Relaxed structures from a DFT study of the aqueous cleavage of the Ga-As bond of Ga(OH)2(H2O)-AsH2 (a cluster model of GaAs) by water; no further explicit waters, hydrolysis

They can include metastable forms and fragments. Learned potentials proposed many of the starting structures.

The reactants' complex (1 As, 1 Ga, 8 H and 4 O atoms, singlet), relaxed in B3LYP-D4 in a continuum of water:
14
pbc="F F F"
O -0.532 -1.379 -0.958
Ga 0.837 -0.35 -0.189
O -0.36 0.855 0.989
O 1.479 -1.492 1.124
As 2.286 1.034 -1.559
O -2.598 -0.464 0.5
H -0.657 -1.16 -1.893
H -0.399 1.776 0.679
H -1.298 0.497 0.949
H 2.251 -1.116 1.573
H 1.135 1.964 -1.936
H 2.686 1.894 -0.361
H -2.859 -1.102 1.182
H -1.971 -0.956 -0.1

The products' complex (1 As, 1 Ga, 8 H and 4 O atoms, singlet), relaxed in B3LYP-D4 in a continuum of water:
14
pbc="F F F"
O 1.282 1.162 1.253
Ga -0.498 0.724 1.211
O -1.254 1.027 2.847
O -1.533 1.236 -0.219
As 1.098 -0.923 -1.909
O -0.405 -1.299 1.06
H 1.705 0.974 0.402
H -2.222 1.018 2.805
H -1.27 -1.747 1.064
H -1.121 0.97 -1.055
H 2.227 0.091 -1.795
H 1.729 -1.668 -3.076
H 0.024 -1.534 0.202
H 0.238 -0.029 -2.79

An intermediate (1 As, 1 Ga, 8 H and 4 O atoms, singlet), relaxed in B3LYP-D4 in a continuum of water:
14
pbc="F F F"
O -1.39 -1.848 1.536
Ga -0.749 -0.301 0.749
O -1.974 1.075 0.835
O 0.802 0.398 1.502
As -0.221 -0.809 -1.653
O 1.962 2.091 -0.286
H -0.779 -2.589 1.404
H -2.807 0.841 0.402
H 1.563 1.486 0.391
H 1.435 -0.299 1.729
H 0.884 -1.797 -1.882
H -1.338 -1.389 -2.467
H 2.396 2.786 0.229
H 0.215 0.358 -2.487

A reactant or product on its own (1 Ga, 5 H and 4 O atoms, singlet), relaxed in B3LYP-D4 in a continuum of water:
10
pbc="F F F"
O 1.135 -1.57 0.421
Ga 0.253 0.034 0.374
O -0.877 0.426 1.76
O 1.262 1.448 -0.209
O -1.1 -0.338 -1.1
H 0.612 -2.256 0.861
H -0.865 1.372 1.973
H 1.975 1.16 -0.799
H -0.725 -0.687 -1.928
H -1.67 0.41 -1.353
